Relaxed surfaces of Cu6NB (P-3m1)

Miller indices refer to the conventional cell with roughly a = 2.5 Å, c = 32.5 Å. A slab's termination, or an adsorbate's site, needn't be the most stable one. Unless it was free, the lattice is the bulk crystal's, which may come from another functional.

A (0001) slab (2 B, 12 Cu and 2 N atoms), relaxed in RPBE:
16
Lattice="2.5124 0 0 -1.2562 2.1758 0 0 0 43.6838" pbc="T T F"
B 1.256 0.725 4.303
N 0 1.451 4.303
Cu 0 1.451 9.942
Cu 0 0 12.097
Cu 1.256 0.725 14.255
Cu 0 1.451 16.423
Cu 0 0 18.588
Cu 1.256 0.725 20.76
Cu 0 1.451 22.923
Cu 0 0 25.096
Cu 1.256 0.725 27.261
Cu 0 1.451 29.429
Cu 0 0 31.587
Cu 1.256 0.725 33.742
N 1.256 0.725 39.381
B 0 1.451 39.381

A (0001) slab with O added as an adsorbate (14 B, 84 Cu, 14 N and 1 O atoms), relaxed in RPBE with the first 56 atoms held:
113
Lattice="-1.2562 6.5274 0 -6.281 2.1758 0 0 0 43.6838" pbc="T T F"
B -1.256 0.725 3.053
N -2.512 1.451 3.053
B -5.025 2.901 3.053
B -2.512 2.901 3.053
N -6.281 3.626 3.053
N -3.769 3.626 3.053
N -1.256 3.626 3.053
B -6.281 5.077 3.053
B -3.769 5.077 3.053
B -1.256 5.077 3.053
N -5.025 5.802 3.053
N -2.512 5.802 3.053
B -5.025 7.253 3.053
N -6.281 7.978 3.053
Cu -2.512 1.451 8.692
Cu -6.281 3.626 8.692
Cu -3.769 3.626 8.692
Cu -1.256 3.626 8.692
Cu -5.025 5.802 8.692
Cu -2.512 5.802 8.692
Cu -6.281 7.978 8.692
Cu 0 0 10.847
Cu -3.769 2.176 10.847
Cu -1.256 2.176 10.847
Cu -5.025 4.352 10.847
Cu -2.512 4.352 10.847
Cu -6.281 6.527 10.847
Cu -3.769 6.527 10.847
Cu -1.256 0.725 13.005
Cu -5.025 2.901 13.005
Cu -2.512 2.901 13.005
Cu -6.281 5.077 13.005
Cu -3.769 5.077 13.005
Cu -1.256 5.077 13.005
Cu -5.025 7.253 13.005
Cu -2.512 1.451 15.173
Cu -6.281 3.626 15.173
Cu -3.769 3.626 15.173
Cu -1.256 3.626 15.173
Cu -5.025 5.802 15.173
Cu -2.512 5.802 15.173
Cu -6.281 7.978 15.173
Cu 0 0 17.338
Cu -3.769 2.176 17.338
Cu -1.256 2.176 17.338
Cu -5.025 4.352 17.338
Cu -2.512 4.352 17.338
Cu -6.281 6.527 17.338
Cu -3.769 6.527 17.338
Cu -1.256 0.725 19.51
Cu -5.025 2.901 19.51
Cu -2.512 2.901 19.51
Cu -6.281 5.077 19.51
Cu -3.769 5.077 19.51
Cu -1.256 5.077 19.51
Cu -5.025 7.253 19.51
Cu -2.512 1.451 21.679
Cu -6.281 3.626 21.679
Cu -3.769 3.626 21.679
Cu -1.256 3.626 21.679
Cu -5.025 5.802 21.679
Cu -2.512 5.802 21.679
Cu -6.281 7.978 21.679
Cu 0 0 23.848
Cu -3.769 2.176 23.848
Cu -1.256 2.176 23.848
Cu -5.025 4.352 23.848
Cu -2.512 4.352 23.848
Cu -6.281 6.527 23.848
Cu -3.769 6.527 23.848
Cu -1.256 0.725 26.017
Cu -5.025 2.901 26.017
Cu -2.512 2.901 26.017
Cu -6.281 5.077 26.017
Cu -3.769 5.077 26.017
Cu -1.256 5.077 26.017
Cu -5.025 7.253 26.017
Cu -2.512 1.451 28.186
Cu -6.281 3.626 28.186
Cu -3.769 3.626 28.186
Cu -1.256 3.626 28.187
Cu -5.025 5.802 28.186
Cu -2.512 5.802 28.186
Cu -6.281 7.978 28.186
Cu 0 0 30.348
Cu -3.769 2.176 30.348
Cu -1.256 2.176 30.348
Cu -5.025 4.352 30.348
Cu -2.512 4.352 30.348
Cu -6.281 6.527 30.348
Cu -3.769 6.527 30.348
Cu -1.256 0.725 32.51
Cu -5.025 2.901 32.51
Cu -2.513 2.901 32.51
Cu -6.281 5.077 32.51
Cu -3.769 5.077 32.51
Cu -1.256 5.077 32.51
Cu -5.025 7.253 32.51
N -5.036 7.294 37.996
N -1.291 0.78 38.142
B -2.52 1.496 38.058
N -2.512 2.956 38.052
B -3.721 3.701 38.132
B -1.252 3.683 38.068
N -6.296 5.149 38.131
N -3.775 5.129 38.086
N -1.269 5.137 38.075
B -5.044 5.842 38.073
B -2.528 5.874 38.105
B -6.285 7.975 38.108
N -4.986 2.927 38.275
B -6.33 3.704 38.467
O -5.563 3.258 39.651

A (0001) slab with O added as an adsorbate (14 B, 84 Cu, 14 N and 1 O atoms), relaxed in RPBE with the first 56 atoms held:
113
Lattice="-1.2562 6.5274 0 -6.281 2.1758 0 0 0 43.6838" pbc="T T F"
B -1.256 0.725 3.053
N -2.512 1.451 3.053
B -5.025 2.901 3.053
B -2.512 2.901 3.053
N -6.281 3.626 3.053
N -3.769 3.626 3.053
N -1.256 3.626 3.053
B -6.281 5.077 3.053
B -3.769 5.077 3.053
B -1.256 5.077 3.053
N -5.025 5.802 3.053
N -2.512 5.802 3.053
B -5.025 7.253 3.053
N -6.281 7.978 3.053
Cu -2.512 1.451 8.692
Cu -6.281 3.626 8.692
Cu -3.769 3.626 8.692
Cu -1.256 3.626 8.692
Cu -5.025 5.802 8.692
Cu -2.512 5.802 8.692
Cu -6.281 7.978 8.692
Cu 0 0 10.847
Cu -3.769 2.176 10.847
Cu -1.256 2.176 10.847
Cu -5.025 4.352 10.847
Cu -2.512 4.352 10.847
Cu -6.281 6.527 10.847
Cu -3.769 6.527 10.847
Cu -1.256 0.725 13.005
Cu -5.025 2.901 13.005
Cu -2.512 2.901 13.005
Cu -6.281 5.077 13.005
Cu -3.769 5.077 13.005
Cu -1.256 5.077 13.005
Cu -5.025 7.253 13.005
Cu -2.512 1.451 15.173
Cu -6.281 3.626 15.173
Cu -3.769 3.626 15.173
Cu -1.256 3.626 15.173
Cu -5.025 5.802 15.173
Cu -2.512 5.802 15.173
Cu -6.281 7.978 15.173
Cu 0 0 17.338
Cu -3.769 2.176 17.338
Cu -1.256 2.176 17.338
Cu -5.025 4.352 17.338
Cu -2.512 4.352 17.338
Cu -6.281 6.527 17.338
Cu -3.769 6.527 17.338
Cu -1.256 0.725 19.51
Cu -5.025 2.901 19.51
Cu -2.512 2.901 19.51
Cu -6.281 5.077 19.51
Cu -3.769 5.077 19.51
Cu -1.256 5.077 19.51
Cu -5.025 7.253 19.51
Cu -2.512 1.451 21.679
Cu -6.281 3.626 21.679
Cu -3.769 3.626 21.679
Cu -1.256 3.626 21.679
Cu -5.025 5.802 21.679
Cu -2.512 5.802 21.679
Cu -6.281 7.978 21.679
Cu 0 0 23.847
Cu -3.769 2.176 23.847
Cu -1.256 2.176 23.847
Cu -5.025 4.352 23.847
Cu -2.512 4.352 23.847
Cu -6.281 6.527 23.847
Cu -3.769 6.527 23.847
Cu -1.256 0.725 26.017
Cu -5.025 2.901 26.017
Cu -2.512 2.901 26.017
Cu -6.281 5.077 26.017
Cu -3.769 5.077 26.017
Cu -1.256 5.077 26.017
Cu -5.025 7.253 26.017
Cu -2.512 1.451 28.186
Cu -6.281 3.626 28.186
Cu -3.769 3.626 28.186
Cu -1.256 3.626 28.186
Cu -5.025 5.802 28.186
Cu -2.512 5.802 28.186
Cu -6.281 7.978 28.186
Cu 0 0 30.347
Cu -3.769 2.176 30.347
Cu -1.256 2.176 30.348
Cu -5.025 4.352 30.347
Cu -2.512 4.352 30.348
Cu -6.281 6.527 30.348
Cu -3.769 6.527 30.348
Cu -1.256 0.725 32.51
Cu -5.025 2.901 32.509
Cu -2.512 2.901 32.51
Cu -6.281 5.077 32.51
Cu -3.769 5.077 32.51
Cu -1.256 5.077 32.51
Cu -5.025 7.253 32.51
N -5.025 2.901 38.017
N -1.264 0.726 38.116
B -2.514 1.449 38.125
N -2.506 2.898 38.13
B -1.256 3.626 38.144
N -6.282 5.084 38.13
N -3.764 5.083 38.116
N -1.262 5.073 38.13
B -5.022 5.801 38.125
B -2.513 5.804 38.125
N -5.022 7.246 38.116
B -6.311 3.645 38.158
B -3.737 3.643 38.158
B -6.282 7.942 38.158
O -5.025 2.901 39.569
